Relaxed structures: Pnma Li3PO4(110) on Pna21 ZnSiN2(120)

1 cell of Li3PO4(110) on 1 of ZnSiN2(120), with [001] along [001]; the film is strained by +2.9% and +1.1% in the plane and −1.3% along its normal. The learned potential PET-MAD placed the film on the substrate, for up to three pairs of terminations. DFT then relaxed up to 6 Å on each side of the interface, with the rest of the substrate held and the rest of the film rigid, and the same atoms of each slab alone.

The strained slab of Pnma Li3PO4(110) alone (42 Li, 56 O and 14 P atoms), relaxed in r2SCAN+rVV10:
112
Lattice="5.0186 0 0 0 12.1801 0 0 0 33.6" pbc="T T F"
Li 5.016 3.327 6.984
O 3.205 3.345 7.113
P 2.648 3.446 8.53
O 1.075 3.496 8.491
O 0.653 10 8.745
O 0.633 0.337 8.843
Li 2.513 0.509 8.776
Li 2.566 9.738 8.779
O 3.072 2.175 9.331
O 3.191 4.674 9.272
O 3.55 11.219 9.426
Li 0.105 2.032 9.462
Li 0.049 4.754 9.493
P 0.095 11.229 9.477
Li 0.672 8.345 9.568
O 2.578 8.114 9.713
O 0.544 11.185 10.968
Li 3.105 5.069 11.137
P 3.129 8.071 11.145
O 4.687 8.055 11.122
Li 2.615 11.129 11.185
Li 3.126 2.136 11.259
O 0.128 2.355 11.364
O 0.146 4.881 11.375
O 2.628 6.799 11.869
O 2.64 9.33 11.903
Li 0.625 6.632 12.04
Li 0.578 9.554 12.029
Li 0.09 0.528 12.072
P 0.657 3.607 12.094
O 2.204 3.614 12.095
O 3.093 0.453 12.295
O 0.129 3.616 13.544
O 1.032 0.456 13.761
P 2.58 0.453 13.757
Li 3.145 3.519 13.767
Li 2.63 6.661 13.83
Li 2.585 9.599 13.796
O 0.598 6.9 13.957
O 0.579 9.446 13.972
O 3.111 1.713 14.472
O 3.086 11.348 14.46
Li 0.12 1.952 14.601
Li 0.075 11.196 14.633
Li 0.635 5.095 14.666
P 0.07 8.162 14.673
O 3.541 8.161 14.669
O 2.639 4.998 14.886
O 0.584 8.16 16.13
P 3.154 4.999 16.343
O 4.702 5 16.346
Li 3.149 1.964 16.381
Li 2.587 8.064 16.351
Li 3.105 11.209 16.415
O 0.113 11.446 16.543
O 0.138 1.812 16.555
O 2.646 3.716 17.046
O 2.627 6.262 17.056
Li 0.639 3.56 17.218
Li 0.595 6.498 17.188
P 0.644 0.528 17.257
O 2.192 0.525 17.254
Li 0.08 9.642 17.25
O 3.094 9.544 17.47
O 0.129 0.528 18.714
Li 3.145 0.431 18.937
O 1.032 9.548 18.931
P 2.58 9.545 18.927
Li 2.63 3.573 19
Li 2.585 6.511 18.965
O 0.598 3.812 19.127
O 0.579 6.358 19.142
O 3.086 8.261 19.63
O 3.111 10.806 19.642
Li 0.635 2.008 19.836
P 0.07 5.074 19.843
O 3.541 5.073 19.839
Li 0.075 8.108 19.802
Li 0.12 11.045 19.77
O 2.639 1.91 20.056
O 0.584 5.071 21.305
P 3.166 1.919 21.504
O 4.711 1.91 21.506
Li 2.596 4.998 21.52
Li 3.136 11.078 21.544
Li 3.09 8.156 21.566
O 0.129 8.387 21.699
O 0.116 10.916 21.728
O 2.647 0.647 22.221
O 2.64 3.175 22.23
Li 0.622 3.391 22.333
Li 0.106 6.581 22.395
Li 0.594 0.461 22.459
P 0.623 9.647 22.454
O 2.179 9.663 22.473
O 3.054 6.521 22.612
O 0.079 9.611 23.889
Li 3.199 9.4 24.026
Li 2.543 0.775 24.097
Li 2.616 3.498 24.119
P 2.606 6.481 24.103
O 1.044 6.482 24.155
O 0.654 0.81 24.336
O 0.574 3.318 24.258
O 3.148 5.193 24.735
Li 0.01 5.001 24.783
O 3.158 7.716 24.829
Li 0.056 7.968 24.79
O 3.574 2.027 25.094
P 0.128 2.055 25.063
O 0.678 2.168 26.481
Li 2.486 2.212 26.579
